Relaxed crystal structures

FeNiH (P4/mmm), relaxed in r2SCAN:
{"group": "P4/mmm", "cell": {"a": 2.611, "c": 3.595}, "sites": [["Fe", "1a", 0, 0, 0], ["Ni", "1d", 0.5, 0.5, 0.5], ["H", "1c", 0.5, 0.5, 0]]}

BaFeNiAs2 (P4/nmm), relaxed in r2SCAN:
{"group": "P4/nmm", "origin": 2, "cell": {"a": 4.065, "c": 12.623}, "sites": [["Fe", "2a", 0.75, 0.25, 0], ["Ni", "2b", 0.75, 0.25, 0.5], ["As", "2c", 0.25, 0.25, 0.1083], ["As", "2c", 0.25, 0.25, 0.4095], ["Ba", "2c", 0.25, 0.25, 0.7406]]}

BaFeNiAs2 (P4/nmm), relaxed in PBE:
{"group": "P4/nmm", "origin": 2, "cell": {"a": 4.048, "c": 12.461}, "sites": [["Fe", "2a", 0.75, 0.25, 0], ["Ni", "2b", 0.75, 0.25, 0.5], ["As", "2c", 0.25, 0.25, 0.1012], ["As", "2c", 0.25, 0.25, 0.4034], ["Ba", "2c", 0.25, 0.25, 0.7462]]}

KFeNiAs2 (P4/nmm), relaxed in r2SCAN:
{"group": "P4/nmm", "origin": 2, "cell": {"a": 3.972, "c": 13.26}, "sites": [["Fe", "2a", 0.75, 0.25, 0], ["Ni", "2b", 0.75, 0.25, 0.5], ["As", "2c", 0.25, 0.25, 0.1034], ["As", "2c", 0.25, 0.25, 0.4113], ["K", "2c", 0.25, 0.25, 0.7405]]}

KFeNiP2 (P4/nmm), relaxed in r2SCAN:
{"group": "P4/nmm", "origin": 2, "cell": {"a": 3.851, "c": 12.834}, "sites": [["Fe", "2a", 0.75, 0.25, 0], ["Ni", "2b", 0.75, 0.25, 0.5], ["P", "2c", 0.25, 0.25, 0.0946], ["P", "2c", 0.25, 0.25, 0.4164], ["K", "2c", 0.25, 0.25, 0.7424]]}

KFe2Ni2As4 (Pmma), relaxed in r2SCAN:
{"group": "Pmma", "cell": {"a": 5.548, "b": 5.332, "c": 13.954}, "sites": [["Fe", "4g", 0, 0.2341, 0], ["Ni", "4h", 0, 0.2494, 0.5], ["As", "2e", 0.25, 0, 0.8912], ["As", "2f", 0.25, 0.5, 0.0991], ["As", "2e", 0.25, 0, 0.5898], ["As", "2f", 0.25, 0.5, 0.4109], ["K", "2e", 0.25, 0, 0.2535]]}

KFeNiAs2 (Pmma), relaxed in r2SCAN:
{"group": "Pmma", "cell": {"a": 5.672, "b": 5.539, "c": 13.305}, "sites": [["Fe", "4g", 0, 0.2388, 0], ["Ni", "4h", 0, 0.2503, 0.5], ["As", "2e", 0.25, 0, 0.8909], ["As", "2f", 0.25, 0.5, 0.1024], ["As", "2e", 0.25, 0, 0.5884], ["As", "2f", 0.25, 0.5, 0.4112], ["K", "2e", 0.25, 0, 0.2596], ["K", "2f", 0.25, 0.5, 0.7428]]}

Mn2FeNi (P4/mmm), relaxed in r2SCAN:
{"group": "P4/mmm", "cell": {"a": 2.819, "c": 6.468}, "sites": [["Fe", "1a", 0, 0, 0], ["Ni", "1b", 0, 0, 0.5], ["Mn", "2h", 0.5, 0.5, 0.2647]]}

CsFeNiAs2 (Pmma), relaxed in r2SCAN:
{"group": "Pmma", "cell": {"a": 5.721, "b": 5.602, "c": 14.725}, "sites": [["Fe", "4g", 0, 0.2394, 0], ["Ni", "4h", 0, 0.2502, 0.5], ["As", "2e", 0.25, 0, 0.9033], ["As", "2f", 0.25, 0.5, 0.0912], ["As", "2e", 0.25, 0, 0.5782], ["As", "2f", 0.25, 0.5, 0.4216], ["Cs", "2e", 0.25, 0, 0.2595], ["Cs", "2f", 0.25, 0.5, 0.743]]}

CsFeNiSb2 (Pmma), relaxed in r2SCAN:
{"group": "Pmma", "cell": {"a": 6.137, "b": 5.913, "c": 15.649}, "sites": [["Fe", "4g", 0, 0.2277, 0], ["Ni", "4h", 0, 0.2504, 0.5], ["Sb", "2e", 0.25, 0, 0.8945], ["Sb", "2f", 0.25, 0.5, 0.0938], ["Sb", "2e", 0.25, 0, 0.5803], ["Sb", "2f", 0.25, 0.5, 0.4193], ["Cs", "2e", 0.25, 0, 0.26], ["Cs", "2f", 0.25, 0.5, 0.7413]]}
